Relaxed point defects in ZrO2 (Pca21)

Each is one defect in a periodic cell, named by the atoms that it adds and removes. Nearby atoms may have rearranged, and its site needn't be the most stable one. Unless it was free, the lattice is the bulk crystal's, which may come from another functional.

Au in place of one Zr atom (AuO64Zr31, charge +1), loosely relaxed in r2SCAN:
96
Lattice="10.5737 0 0 5.2868 -10.1458 0 5.2868 0 -10.1966" pbc="T T T"
Zr 18.663 -6.298 -10.163
Zr 13.415 -6.174 -10.178
Au 10.999 -8.893 -9.976
O 20.047 -9.912 -9.033
O 14.69 -9.955 -8.916
O 11.99 -5.254 -8.896
O 17.294 -5.246 -8.915
O 9.35 -4.835 -8.898
O 14.638 -4.848 -8.913
O 6.76 -0.116 -8.932
O 12.058 -0.139 -8.908
O 16.58 -7.917 -8.383
O 13.929 -7.229 -8.366
O 11.304 -2.852 -8.416
O 6.02 -2.845 -8.405
O 8.633 -2.148 -8.377
O 8.645 -7.217 -8.339
O 13.934 -2.126 -8.344
O 11.241 -7.954 -8.206
Zr 5.133 -1.186 -7.65
Zr 13.152 -8.919 -7.59
Zr 18.352 -8.913 -7.642
Zr 10.381 -6.157 -7.598
Zr 15.711 -6.23 -7.639
Zr 7.764 -3.872 -7.644
Zr 13.052 -3.846 -7.629
Zr 10.454 -1.173 -7.648
O 14.462 -9.95 -6.374
O 9.161 -9.942 -6.416
O 6.501 -5.244 -6.362
O 9.134 -4.867 -6.352
O 14.432 -4.866 -6.356
O 6.537 -0.179 -6.397
O 11.801 -0.167 -6.358
O 11.786 -5.216 -6.346
O 9.866 -2.187 -5.862
O 7.226 -7.947 -5.824
O 12.513 -7.936 -5.826
O 15.145 -7.271 -5.844
O 9.863 -7.237 -5.794
O 7.205 -2.871 -5.839
O 12.499 -2.851 -5.833
O 4.582 -2.17 -5.829
Zr 10.736 -8.952 -5.122
Zr 16.024 -8.956 -5.093
Zr 8.087 -6.253 -5.082
Zr 13.391 -6.236 -5.08
Zr 5.445 -3.874 -5.086
Zr 10.727 -3.849 -5.057
Zr 8.094 -1.184 -5.115
Zr 13.38 -1.165 -5.111
O 14.638 -9.956 -3.86
O 9.338 -9.937 -3.842
O 6.703 -5.261 -3.811
O 12.014 -5.255 -3.809
O 9.361 -4.908 -3.814
O 14.654 -4.896 -3.801
O 6.697 -0.199 -3.835
O 11.999 -0.211 -3.788
O 8.656 -2.238 -3.352
O 6.012 -7.952 -3.291
O 11.261 -7.954 -3.296
O 13.944 -7.274 -3.272
O 5.999 -2.882 -3.273
O 11.287 -2.891 -3.254
O 3.356 -2.204 -3.303
O 8.607 -7.254 -3.236
Zr 7.754 -8.969 -2.563
Zr 13.038 -8.976 -2.562
Zr 10.42 -6.263 -2.554
Zr 7.772 -3.889 -2.565
Zr 5.112 -1.179 -2.577
Zr 5.146 -6.291 -2.544
Zr 13.064 -3.898 -2.547
Zr 10.345 -1.169 -2.537
O 8.937 -0.004 -1.411
O 9.075 -10 -1.281
O 6.532 -5.287 -1.262
O 11.794 -5.261 -1.265
O 9.166 -4.867 -1.271
O 6.391 -0.176 -1.256
O 1.064 -0.048 -1.267
O 3.874 -4.99 -1.245
O 1.927 -2.851 -0.759
O 4.555 -2.239 -0.753
O 12.505 -7.95 -0.734
O 4.663 -7.368 -0.652
O 9.826 -7.268 -0.735
O 7.212 -2.893 -0.749
O 9.852 -2.219 -0.733
O 7.273 -7.972 -0.621
Zr 10.727 -8.945 0
Zr 5.46 -3.909 -0.018
Zr 10.744 -3.881 -0.027
Zr 2.851 -1.226 -0.003
Zr 8.064 -1.19 -0.031

Au in place of one Zr atom (AuO64Zr31, charge -3), loosely relaxed in r2SCAN:
96
Lattice="10.5737 0 0 5.2868 -10.1458 0 5.2868 0 -10.1966" pbc="T T T"
Zr 16.021 -3.898 -10.189
Au 11.228 -8.168 -9.701
O 14.599 -9.962 -8.952
O 11.922 -0.219 -8.961
O 19.807 -10.005 -8.905
O 11.973 -5.261 -8.879
O 17.257 -5.287 -8.914
O 9.334 -4.889 -8.93
O 14.622 -4.903 -8.918
O 6.758 -0.357 -8.793
O 16.536 -7.991 -8.352
O 11.282 -2.898 -8.355
O 8.662 -2.241 -8.375
O 13.929 -2.242 -8.371
O 13.858 -7.271 -8.343
O 8.61 -7.229 -8.334
O 5.964 -2.927 -8.336
Zr 18.362 -9.006 -7.727
Zr 15.688 -6.275 -7.665
Zr 7.737 -3.895 -7.669
Zr 10.383 -1.195 -7.697
Zr 5.11 -1.123 -7.713
Zr 13.02 -9.016 -7.615
O 11.101 -8.162 -7.637
Zr 10.354 -6.238 -7.567
Zr 13.051 -3.896 -7.639
O 14.45 -9.991 -6.407
O 9.167 -9.947 -6.373
O 6.482 -5.281 -6.366
O 9.136 -4.888 -6.371
O 14.437 -4.885 -6.373
O 11.821 -0.221 -6.437
O 11.788 -5.277 -6.331
O 6.524 -0.268 -6.301
O 7.26 -7.983 -5.853
O 15.161 -7.262 -5.855
O 7.242 -2.917 -5.805
O 12.516 -2.903 -5.797
O 4.577 -2.198 -5.83
O 9.881 -2.194 -5.829
O 9.88 -7.161 -5.658
O 12.621 -8.043 -5.637
Zr 16.036 -8.981 -5.18
Zr 10.766 -8.935 -5.147
Zr 8.062 -6.282 -5.069
Zr 13.395 -6.256 -5.084
Zr 5.45 -3.885 -5.105
Zr 10.729 -3.874 -5.061
Zr 8.098 -1.195 -5.088
Zr 13.4 -1.188 -5.135
O 9.362 -9.959 -3.859
O 14.659 -9.942 -3.871
O 11.973 -0.193 -3.912
O 12.002 -5.252 -3.803
O 6.735 -5.221 -3.806
O 9.356 -4.875 -3.805
O 14.654 -4.887 -3.822
O 6.723 -0.18 -3.798
O 5.997 -7.931 -3.431
O 8.646 -7.267 -3.287
O 13.911 -7.239 -3.295
O 5.982 -2.85 -3.283
O 3.337 -2.174 -3.278
O 8.645 -2.211 -3.303
O 11.254 -7.967 -3.233
O 11.264 -2.875 -3.242
Zr 7.724 -9.003 -2.624
Zr 10.386 -6.274 -2.552
Zr 5.123 -1.146 -2.56
Zr 13.076 -8.948 -2.545
Zr 5.129 -6.301 -2.539
Zr 7.756 -3.863 -2.539
Zr 13.042 -3.869 -2.537
Zr 10.417 -1.113 -2.495
O 14.3 -10.114 -1.403
O 1.368 -0.301 -1.381
O 9.16 -9.883 -1.298
O 11.786 -5.274 -1.274
O 6.455 -5.195 -1.25
O 9.123 -4.868 -1.267
O 3.851 -4.809 -1.273
O 6.455 -0.17 -1.278
O 7.249 -7.738 -1.088
O 4.42 -7.226 -0.902
O 12.473 -7.973 -0.697
O 9.866 -7.213 -0.67
O 1.94 -2.924 -0.672
O 7.199 -2.858 -0.721
O 9.876 -2.212 -0.706
O 4.559 -2.145 -0.728
Zr 10.704 -8.96 -0.027
Zr 13.408 -6.27 -0.034
Zr 8.059 -6.238 -0.002
Zr 5.412 -3.852 -0.004
Zr 2.749 -1.129 -0.038
Zr 8.106 -1.139 -0.007

Au in place of one Zr atom (AuO128Zr63, charge -1), relaxed in r2SCAN:
192
Lattice="0 10.1458 10.1966 0 10.1458 -10.1966 -10.5737 10.1458 0" pbc="T T T"
O -1.218 10.441 -9.037
O -3.878 15.021 -8.927
O -6.512 15.42 -8.927
O -7.252 18.135 -8.358
O -1.929 13.062 -8.315
Zr -0.157 9.015 -7.721
Zr -2.814 11.34 -7.69
Zr -5.461 14.042 -7.661
Zr -8.094 16.413 -7.657
O -1.399 10.349 -6.444
O -4.08 15.033 -6.377
O -6.723 15.393 -6.379
O -9.282 20.001 -6.409
O -0.697 7.967 -5.863
O -3.336 12.325 -5.822
O -5.991 13.028 -5.823
O -8.616 17.365 -5.793
O -3.356 17.406 -5.847
O -5.994 18.094 -5.843
O -0.708 13.143 -5.593
O -8.441 22.348 -5.521
Zr -10.352 21.521 -5.213
Zr -2.453 8.984 -5.147
Zr -5.121 11.325 -5.124
Zr -7.775 14.023 -5.1
Zr -2.516 14.04 -5.073
Zr -10.416 16.413 -5.115
Zr -5.131 16.403 -5.11
Zr -7.767 19.096 -5.119
O -3.86 9.95 -3.852
O -1.214 10.366 -3.893
O -9.17 20.086 -3.856
O -1.203 5.25 -3.826
O -6.509 10.319 -3.845
O -9.153 15.015 -3.821
O -3.884 15.04 -3.814
O -6.512 15.398 -3.828
O -1.227 15.413 -3.814
O -3.857 20.094 -3.841
O -6.508 20.478 -3.838
O -9.137 25.179 -3.802
O -1.927 7.96 -3.317
O -4.593 12.324 -3.285
O -7.235 13.013 -3.258
O -9.871 17.402 -3.279
O -4.586 17.414 -3.288
O -7.234 18.097 -3.274
O -1.918 18.06 -3.344
O -1.998 13.071 -3.194
O -9.9 22.453 -3.235
O -7.216 23.217 -3.195
Zr -0.145 3.847 -2.567
Zr -2.78 6.253 -2.565
Zr -5.431 8.962 -2.585
Zr -0.163 8.987 -2.61
Zr -8.118 11.257 -2.577
Zr -2.802 11.323 -2.58
Zr -5.471 14.02 -2.56
Zr -0.173 14.021 -2.565
Zr -8.105 16.399 -2.565
Zr -2.803 16.408 -2.567
Zr -5.46 19.112 -2.569
Zr -8.11 21.48 -2.606
O -1.566 20.303 -1.428
O -1.42 5.202 -1.28
O -4.041 9.94 -1.297
O -1.413 10.327 -1.316
O -6.638 10.369 -1.297
O -9.351 15.014 -1.27
O -4.084 15.018 -1.272
O -6.717 15.408 -1.281
O -1.434 15.406 -1.271
O -9.357 20.09 -1.306
O -4.134 20.118 -1.286
O -6.741 20.483 -1.293
O -9.361 25.152 -1.275
O -0.716 7.928 -0.761
O -5.988 7.958 -0.757
O -3.363 17.409 -0.754
O -0.71 2.862 -0.704
O -3.343 7.251 -0.74
O -8.678 12.307 -0.709
O -3.362 12.326 -0.727
O -6.032 13.029 -0.71
O -0.711 13.032 -0.71
O -8.643 17.385 -0.721
O -6.002 18.097 -0.735
O -0.692 18.081 -0.724
O -8.628 22.468 -0.725
O -3.346 22.465 -0.721
O -5.977 23.194 -0.706
O -8.585 27.474 -0.667
Zr -7.744 8.974 -0.061
Zr -2.493 19.117 -0.053
Zr -2.477 3.867 0.014
Zr -5.122 6.249 -0.024
Zr -2.471 8.958 -0.037
Zr -5.119 11.317 -0.026
Zr -2.487 14.035 -0.018
Zr -7.77 14.054 -0.007
Zr -10.432 16.378 -0.011
Zr -5.125 16.399 -0.021
Zr -7.773 19.096 -0.031
Zr -10.401 21.474 -0.038
Zr -5.143 21.477 -0.02
Zr -7.773 24.181 -0.023
Zr -10.399 26.544 -0.013
Au -10.304 11.504 0.18
O -3.861 9.959 1.25
O -9.187 10.095 1.197
O -1.217 10.33 1.235
O -9.151 20.093 1.241
O -1.246 5.28 1.271
O -6.507 10.326 1.257
O -9.188 14.955 1.302
O -3.86 15.041 1.271
O -6.524 15.396 1.261
O -1.219 15.424 1.279
O -3.862 20.106 1.253
O -6.509 20.467 1.258
O -9.148 25.173 1.284
O -4.585 7.262 1.797
O -1.942 7.96 1.803
O -4.599 12.335 1.824
O -7.273 13.036 1.843
O -1.945 13.036 1.82
O -9.866 17.382 1.809
O -4.57 17.409 1.804
O -7.226 18.085 1.822
O -1.93 18.166 1.82
O -9.871 22.472 1.81
O -4.58 22.484 1.823
O -7.221 23.174 1.81
O -9.86 27.588 1.821
Zr -2.809 6.253 2.527
Zr -5.447 8.963 2.522
Zr -0.162 8.953 2.507
Zr -2.806 11.328 2.52
Zr -5.445 14.041 2.543
Zr -0.161 14.035 2.532
Zr -8.105 16.383 2.544
Zr -2.791 16.426 2.53
Zr -5.446 19.105 2.52
Zr -8.094 21.469 2.514
Zr -8.055 11.342 2.621
Zr -0.191 3.895 2.653
O -9.911 12.233 2.667
O -1.433 5.267 3.831
O -4.056 9.957 3.802
O -6.668 10.329 3.819
O -1.414 10.325 3.777
O -4.058 15.042 3.809
O -6.696 15.414 3.817
O -1.428 15.413 3.819
O -9.348 20.095 3.771
O -4.055 20.108 3.797
O -6.704 20.479 3.8
O -9.369 25.175 3.822
O -9.333 15.018 3.872
O -0.695 7.948 4.336
O -8.631 22.479 4.34
O -3.335 12.328 4.361
O -5.957 13.047 4.369
O -0.703 13.033 4.358
O -8.634 17.403 4.359
O -3.342 17.421 4.352
O -5.975 18.105 4.356
Zr -10.409 21.458 5.045
Zr -2.467 8.953 5.07
Zr -5.108 11.325 5.081
Zr -7.734 14.044 5.139
Zr -2.471 14.032 5.082
Zr -10.411 16.414 5.124
Zr -5.108 16.407 5.083
Zr -7.758 19.101 5.061
O -1.209 10.336 6.312
O -9.153 20.117 6.284
O -3.839 15.036 6.365
O -6.481 15.401 6.367
O -4.587 12.334 6.907
O -1.926 13.022 6.909
O -9.856 17.407 6.932
O -4.56 17.4 6.916
O -7.204 18.089 6.892
O -9.855 22.458 6.894
Zr -2.799 11.314 7.625
Zr -5.426 14.033 7.646
Zr -0.158 8.994 7.659
Zr -8.087 16.412 7.657
O -9.135 19.863 8.76
O -4.051 15.03 8.92
O -6.693 15.403 8.916

Au in place of one Zr atom (AuO128Zr63, charge -2, atomic moments summing to 0.9 μB), relaxed in r2SCAN:
192
Lattice="0 10.1458 10.1966 0 10.1458 -10.1966 -10.5737 10.1458 0" pbc="T T T"
O -1.288 10.356 -8.959
O -3.882 15.033 -8.924
O -6.51 15.419 -8.93
O -9.141 20.147 -8.921
O -7.226 18.114 -8.351
O -1.933 13.06 -8.322
Zr -0.161 9.019 -7.71
Zr -2.804 11.318 -7.696
Zr -5.454 14.042 -7.666
Zr -8.095 16.414 -7.655
O -1.401 10.351 -6.406
O -4.075 15.035 -6.376
O -6.716 15.397 -6.379
O -9.296 20.004 -6.365
O -0.701 7.966 -5.84
O -3.328 12.325 -5.81
O -5.982 13.028 -5.835
O -8.609 17.367 -5.787
O -3.351 17.409 -5.842
O -5.989 18.103 -5.828
O -0.704 13.151 -5.589
O -8.45 22.357 -5.52
Zr -10.355 21.524 -5.198
Zr -2.454 8.982 -5.133
Zr -5.114 11.33 -5.122
Zr -7.767 14.029 -5.102
Zr -2.513 14.04 -5.071
Zr -10.411 16.415 -5.113
Zr -5.127 16.408 -5.108
Zr -7.769 19.102 -5.108
O -1.211 10.372 -3.872
O -1.211 5.26 -3.835
O -3.856 9.958 -3.846
O -6.5 10.32 -3.845
O -9.136 15.036 -3.826
O -3.878 15.05 -3.813
O -6.505 15.412 -3.826
O -1.226 15.425 -3.813
O -9.165 20.096 -3.834
O -3.857 20.101 -3.834
O -6.507 20.487 -3.832
O -9.14 25.188 -3.799
O -1.929 7.978 -3.296
O -4.581 12.332 -3.283
O -7.201 13.018 -3.295
O -9.873 17.414 -3.276
O -4.584 17.423 -3.283
O -7.235 18.112 -3.261
O -1.92 18.073 -3.335
O -1.994 13.082 -3.185
O -9.898 22.464 -3.223
O -7.22 23.226 -3.19
Zr -0.16 3.862 -2.563
Zr -2.792 6.269 -2.574
Zr -5.434 8.972 -2.575
Zr -0.157 8.995 -2.596
Zr -8.115 11.29 -2.573
Zr -2.796 11.328 -2.575
Zr -5.459 14.03 -2.558
Zr -0.172 14.034 -2.561
Zr -8.103 16.406 -2.561
Zr -2.8 16.419 -2.559
Zr -5.458 19.119 -2.562
Zr -8.109 21.489 -2.595
O -1.566 20.314 -1.41
O -1.431 5.297 -1.287
O -4.038 9.951 -1.295
O -1.409 10.343 -1.305
O -6.634 10.382 -1.294
O -4.072 15.03 -1.273
O -9.36 15.052 -1.279
O -6.715 15.415 -1.283
O -1.429 15.413 -1.27
O -9.354 20.104 -1.295
O -4.135 20.126 -1.281
O -6.74 20.49 -1.288
O -9.359 25.161 -1.272
O -0.752 2.968 -0.773
O -5.99 7.966 -0.752
O -8.588 12.385 -0.824
O -3.351 7.272 -0.741
O -0.702 7.965 -0.736
O -3.342 12.325 -0.718
O -0.701 13.042 -0.705
O -5.974 13.061 -0.699
O -8.642 17.402 -0.717
O -3.364 17.409 -0.742
O -5.999 18.103 -0.724
O -0.691 18.084 -0.719
O -8.625 22.474 -0.715
O -3.353 22.473 -0.72
O -5.977 23.202 -0.707
O -8.588 27.484 -0.66
Zr -2.466 3.889 -0.009
Zr -5.124 6.262 -0.021
Zr -7.759 8.996 -0.042
Zr -2.469 8.968 -0.033
Zr -5.116 11.33 -0.025
Zr -7.777 14.045 -0.019
Zr -2.482 14.039 -0.018
Zr -10.436 16.392 -0.013
Zr -5.125 16.4 -0.014
Zr -7.774 19.105 -0.027
Zr -2.489 19.124 -0.025
Zr -10.402 21.48 -0.03
Zr -5.145 21.484 -0.015
Zr -7.769 24.189 -0.022
Zr -10.399 26.552 -0.001
Au -10.32 11.546 0.165
O -1.216 10.338 1.245
O -9.155 20.094 1.247
O -1.246 5.282 1.269
O -3.855 9.964 1.256
O -6.493 10.326 1.257
O -9.192 14.959 1.298
O -3.865 15.033 1.269
O -6.521 15.405 1.273
O -1.219 15.409 1.276
O -3.898 20.091 1.256
O -6.52 20.474 1.262
O -9.145 25.167 1.284
O -4.576 7.269 1.801
O -1.94 7.962 1.806
O -4.599 12.334 1.836
O -7.281 13.023 1.835
O -1.946 13.034 1.819
O -9.867 17.385 1.819
O -4.582 17.401 1.819
O -7.232 18.091 1.825
O -1.928 18.112 1.825
O -9.871 22.473 1.814
O -4.58 22.479 1.826
O -7.219 23.175 1.808
O -9.867 27.564 1.843
Zr -2.807 6.252 2.526
Zr -5.445 8.965 2.526
Zr -0.163 8.957 2.511
Zr -2.806 11.331 2.527
Zr -5.458 14.037 2.541
Zr -0.16 14.036 2.532
Zr -8.108 16.381 2.542
Zr -2.798 16.413 2.535
Zr -5.455 19.106 2.523
Zr -8.094 21.473 2.515
Zr -0.194 3.882 2.643
Zr -8.08 11.314 2.606
O -9.933 12.21 2.672
O -1.429 5.267 3.828
O -4.059 9.959 3.81
O -6.677 10.328 3.819
O -1.418 10.325 3.785
O -4.069 15.035 3.811
O -6.704 15.415 3.821
O -1.427 15.411 3.816
O -9.347 20.098 3.775
O -4.055 20.104 3.801
O -6.706 20.482 3.804
O -9.369 25.174 3.823
O -9.334 15.017 3.869
O -0.695 7.951 4.341
O -0.71 13.031 4.346
O -8.628 22.486 4.331
O -3.339 12.329 4.364
O -5.961 13.051 4.376
O -8.633 17.405 4.364
O -3.342 17.414 4.366
O -5.98 18.107 4.361
Zr -10.406 21.466 5.049
Zr -2.466 8.958 5.08
Zr -5.112 11.33 5.083
Zr -7.74 14.045 5.14
Zr -2.475 14.035 5.079
Zr -10.408 16.416 5.122
Zr -5.114 16.409 5.081
Zr -7.762 19.108 5.07
O -1.208 10.346 6.322
O -9.156 20.125 6.291
O -3.848 15.04 6.362
O -6.486 15.41 6.369
O -4.593 12.34 6.91
O -1.939 13.026 6.889
O -9.858 17.416 6.935
O -4.572 17.411 6.912
O -7.21 18.099 6.899
O -9.849 22.49 6.858
Zr -2.8 11.321 7.635
Zr -5.429 14.042 7.646
Zr -0.152 9.008 7.673
Zr -8.091 16.424 7.663
O -9.139 19.887 8.773
O -4.053 15.042 8.916
O -6.693 15.412 8.916

Au in place of one Zr atom (AuO128Zr63, atomic moments summing to 0.9 μB), relaxed in r2SCAN:
192
Lattice="0 10.1458 10.1966 0 10.1458 -10.1966 -10.5737 10.1458 0" pbc="T T T"
O -1.195 10.423 -9
O -3.875 15.033 -8.916
O -6.509 15.421 -8.917
O -7.253 18.142 -8.354
O -1.935 13.076 -8.319
Zr -0.162 8.982 -7.676
Zr -2.812 11.358 -7.662
Zr -5.459 14.046 -7.646
Zr -8.093 16.413 -7.647
O -1.411 10.349 -6.41
O -4.077 15.038 -6.366
O -6.723 15.401 -6.365
O -9.315 20.07 -6.392
O -0.698 7.969 -5.839
O -3.349 12.337 -5.817
O -5.995 13.032 -5.814
O -8.631 17.391 -5.803
O -3.365 17.419 -5.836
O -5.998 18.094 -5.832
O -0.706 13.076 -5.735
O -8.581 22.452 -5.742
Zr -2.468 8.974 -5.121
Zr -5.126 11.331 -5.106
Zr -7.776 14.026 -5.091
Zr -2.493 14.035 -5.079
Zr -10.417 16.407 -5.099
Zr -5.13 16.404 -5.095
Zr -7.768 19.096 -5.101
Zr -10.394 21.486 -5.137
O -1.214 10.343 -3.851
O -1.201 5.25 -3.805
O -3.858 9.957 -3.831
O -6.508 10.329 -3.826
O -9.152 15.021 -3.811
O -3.867 15.036 -3.812
O -6.508 15.398 -3.816
O -1.213 15.398 -3.81
O -9.154 20.101 -3.835
O -3.857 20.096 -3.824
O -6.504 20.478 -3.82
O -9.137 25.185 -3.802
O -1.929 7.951 -3.295
O -4.585 12.33 -3.273
O -9.864 17.406 -3.27
O -4.583 17.41 -3.275
O -7.227 18.098 -3.273
O -1.917 18.064 -3.328
O -9.877 22.469 -3.267
O -7.219 23.183 -3.261
O -7.236 13.02 -3.246
O -1.957 13.04 -3.243
Zr -5.432 8.962 -2.568
Zr -0.163 8.969 -2.574
Zr -8.112 11.271 -2.56
Zr -2.802 11.328 -2.559
Zr -5.46 14.026 -2.55
Zr -0.162 14.025 -2.551
Zr -8.095 16.401 -2.556
Zr -2.799 16.406 -2.559
Zr -5.455 19.11 -2.555
Zr -8.097 21.475 -2.565
Zr -0.139 3.852 -2.549
Zr -2.784 6.247 -2.546
O -1.544 20.333 -1.387
O -1.417 5.189 -1.258
O -4.05 9.947 -1.278
O -1.421 10.326 -1.289
O -6.658 10.357 -1.277
O -9.342 15.019 -1.263
O -4.077 15.023 -1.263
O -6.708 15.417 -1.27
O -1.43 15.402 -1.266
O -9.362 20.097 -1.282
O -4.124 20.116 -1.27
O -6.736 20.478 -1.272
O -9.359 25.162 -1.266
O -0.684 2.853 -0.652
O -3.343 7.25 -0.724
O -0.719 7.931 -0.748
O -5.989 7.954 -0.742
O -8.669 12.304 -0.66
O -3.363 12.337 -0.726
O -6.034 13.026 -0.715
O -0.715 13.027 -0.718
O -8.642 17.397 -0.72
O -3.358 17.413 -0.745
O -6.002 18.1 -0.724
O -0.7 18.079 -0.718
O -8.637 22.481 -0.728
O -3.346 22.471 -0.715
O -5.994 23.179 -0.723
O -8.6 27.499 -0.679
Zr -2.49 3.863 0.027
Zr -5.124 6.245 -0.017
Zr -7.746 8.96 -0.05
Zr -2.479 8.961 -0.014
Zr -5.116 11.326 -0.013
Zr -2.484 14.039 -0.004
Zr -7.755 14.071 0.008
Zr -10.416 16.394 -0.009
Zr -5.119 16.408 -0.013
Zr -7.772 19.102 -0.01
Zr -2.49 19.118 -0.039
Zr -10.407 21.477 -0.016
Zr -5.137 21.479 -0.007
Zr -7.773 24.184 -0.006
Zr -10.403 26.546 -0.005
Au -10.286 11.471 0.227
O -9.172 10.052 1.228
O -1.243 5.304 1.287
O -3.861 9.964 1.269
O -6.501 10.334 1.277
O -1.217 10.335 1.257
O -9.175 15.002 1.3
O -3.858 15.045 1.282
O -6.516 15.408 1.275
O -1.218 15.425 1.287
O -9.146 20.106 1.263
O -3.845 20.12 1.273
O -6.499 20.474 1.276
O -9.147 25.179 1.291
O -4.591 7.267 1.809
O -1.946 7.97 1.823
O -4.585 12.345 1.823
O -7.233 13.041 1.834
O -1.937 13.038 1.826
O -9.865 17.404 1.814
O -4.567 17.418 1.812
O -7.22 18.101 1.832
O -1.933 18.164 1.834
O -9.866 22.484 1.819
O -4.577 22.496 1.825
O -7.217 23.176 1.818
O -9.862 27.58 1.827
O -9.874 12.314 2.253
Zr -2.823 6.274 2.542
Zr -5.442 8.962 2.544
Zr -0.163 8.966 2.527
Zr -2.805 11.334 2.538
Zr -0.159 14.039 2.547
Zr -2.795 16.424 2.544
Zr -5.438 19.113 2.54
Zr -8.092 21.476 2.534
Zr -0.209 3.98 2.61
Zr -8.013 11.335 2.595
Zr -5.438 14.045 2.554
Zr -8.1 16.411 2.556
O -1.441 5.284 3.846
O -4.063 9.966 3.821
O -6.683 10.329 3.843
O -1.419 10.337 3.802
O -4.062 15.045 3.827
O -6.708 15.415 3.828
O -1.429 15.415 3.835
O -9.351 20.105 3.797
O -4.061 20.116 3.818
O -6.706 20.484 3.819
O -9.364 25.183 3.834
O -9.358 15.053 3.862
O -0.701 7.959 4.351
O -3.343 12.341 4.372
O -5.989 13.03 4.366
O -0.702 13.036 4.374
O -8.635 17.415 4.375
O -3.346 17.422 4.363
O -5.98 18.107 4.369
O -8.635 22.483 4.358
Zr -2.469 8.963 5.087
Zr -5.11 11.333 5.101
Zr -2.47 14.035 5.103
Zr -7.756 14.056 5.117
Zr -10.414 16.436 5.139
Zr -5.112 16.411 5.099
Zr -7.759 19.111 5.08
Zr -10.41 21.466 5.07
O -1.21 10.336 6.338
O -9.15 20.114 6.321
O -3.843 15.036 6.379
O -6.489 15.405 6.377
O -4.581 12.339 6.916
O -1.921 13.023 6.935
O -9.855 17.414 6.945
O -4.56 17.403 6.926
O -7.208 18.098 6.913
O -9.853 22.464 6.919
Zr -2.796 11.314 7.642
Zr -5.438 14.032 7.646
Zr -0.164 8.996 7.67
Zr -8.086 16.412 7.66
O -9.198 19.939 8.822
O -4.063 15.026 8.927
O -6.703 15.399 8.924

Ag in place of one Zr atom (AgO64Zr31, charge -3), loosely relaxed in r2SCAN:
96
Lattice="10.5737 0 0 5.2868 -10.1458 0 5.2868 0 -10.1966" pbc="T T T"
Ag 10.734 -8.857 -10.157
Zr 16.029 -3.895 -10.191
O 14.623 -9.962 -8.943
O 19.792 -10.038 -8.866
O 11.966 -5.302 -8.92
O 17.259 -5.281 -8.913
O 9.329 -4.872 -8.936
O 14.629 -4.896 -8.92
O 11.935 -0.221 -8.948
O 6.768 -0.313 -8.813
O 16.558 -7.983 -8.354
O 13.907 -7.288 -8.398
O 11.286 -2.909 -8.363
O 13.929 -2.255 -8.368
O 8.663 -2.225 -8.359
O 8.622 -7.241 -8.345
O 5.975 -2.916 -8.339
O 11.273 -8.004 -7.891
Zr 18.357 -8.995 -7.706
Zr 15.688 -6.27 -7.673
Zr 7.753 -3.898 -7.669
Zr 13.049 -3.919 -7.657
Zr 10.393 -1.194 -7.689
Zr 5.12 -1.146 -7.692
Zr 13.019 -8.991 -7.644
Zr 10.385 -6.273 -7.621
O 14.452 -9.977 -6.396
O 9.17 -9.935 -6.359
O 6.492 -5.273 -6.371
O 11.795 -5.275 -6.35
O 9.14 -4.882 -6.368
O 14.439 -4.891 -6.379
O 11.817 -0.209 -6.417
O 6.51 -0.23 -6.321
O 7.249 -7.969 -5.842
O 15.164 -7.26 -5.847
O 7.238 -2.898 -5.814
O 12.522 -2.897 -5.805
O 4.582 -2.187 -5.823
O 9.884 -2.189 -5.828
O 9.883 -7.202 -5.718
O 12.608 -8.036 -5.643
Zr 16.042 -8.973 -5.151
Zr 10.759 -8.941 -5.121
Zr 8.085 -6.272 -5.086
Zr 13.394 -6.262 -5.086
Zr 5.451 -3.882 -5.112
Zr 10.736 -3.881 -5.09
Zr 8.102 -1.184 -5.1
Zr 13.394 -1.176 -5.119
O 14.66 -9.938 -3.859
O 11.984 -0.169 -3.89
O 9.365 -9.958 -3.836
O 12.003 -5.255 -3.815
O 6.739 -5.221 -3.826
O 9.366 -4.875 -3.818
O 14.65 -4.883 -3.835
O 6.721 -0.196 -3.804
O 6.004 -7.922 -3.362
O 8.654 -7.258 -3.286
O 13.918 -7.241 -3.263
O 5.985 -2.864 -3.281
O 11.266 -2.873 -3.258
O 3.342 -2.171 -3.273
O 8.648 -2.205 -3.313
O 11.262 -7.972 -3.231
Zr 7.736 -8.964 -2.554
Zr 13.066 -8.966 -2.553
Zr 10.409 -6.261 -2.558
Zr 7.772 -3.869 -2.555
Zr 5.129 -1.155 -2.554
Zr 5.122 -6.269 -2.527
Zr 13.042 -3.864 -2.549
Zr 10.42 -1.133 -2.513
O 14.3 -10.119 -1.388
O 1.389 -0.36 -1.388
O 9.184 -9.898 -1.283
O 11.807 -5.266 -1.281
O 6.499 -5.203 -1.284
O 9.149 -4.873 -1.282
O 3.864 -4.753 -1.293
O 6.464 -0.173 -1.273
O 7.338 -7.842 -0.894
O 4.51 -7.063 -0.802
O 12.531 -7.984 -0.696
O 9.933 -7.203 -0.694
O 1.95 -2.93 -0.664
O 7.209 -2.87 -0.731
O 9.879 -2.212 -0.709
O 4.581 -2.145 -0.711
Zr 10.722 -8.953 -0.021
Zr 8.078 -6.259 -0.03
Zr 13.414 -6.252 -0.034
Zr 5.424 -3.878 -0.018
Zr 8.089 -1.171 -0.001
Zr 2.778 -1.143 -0.026
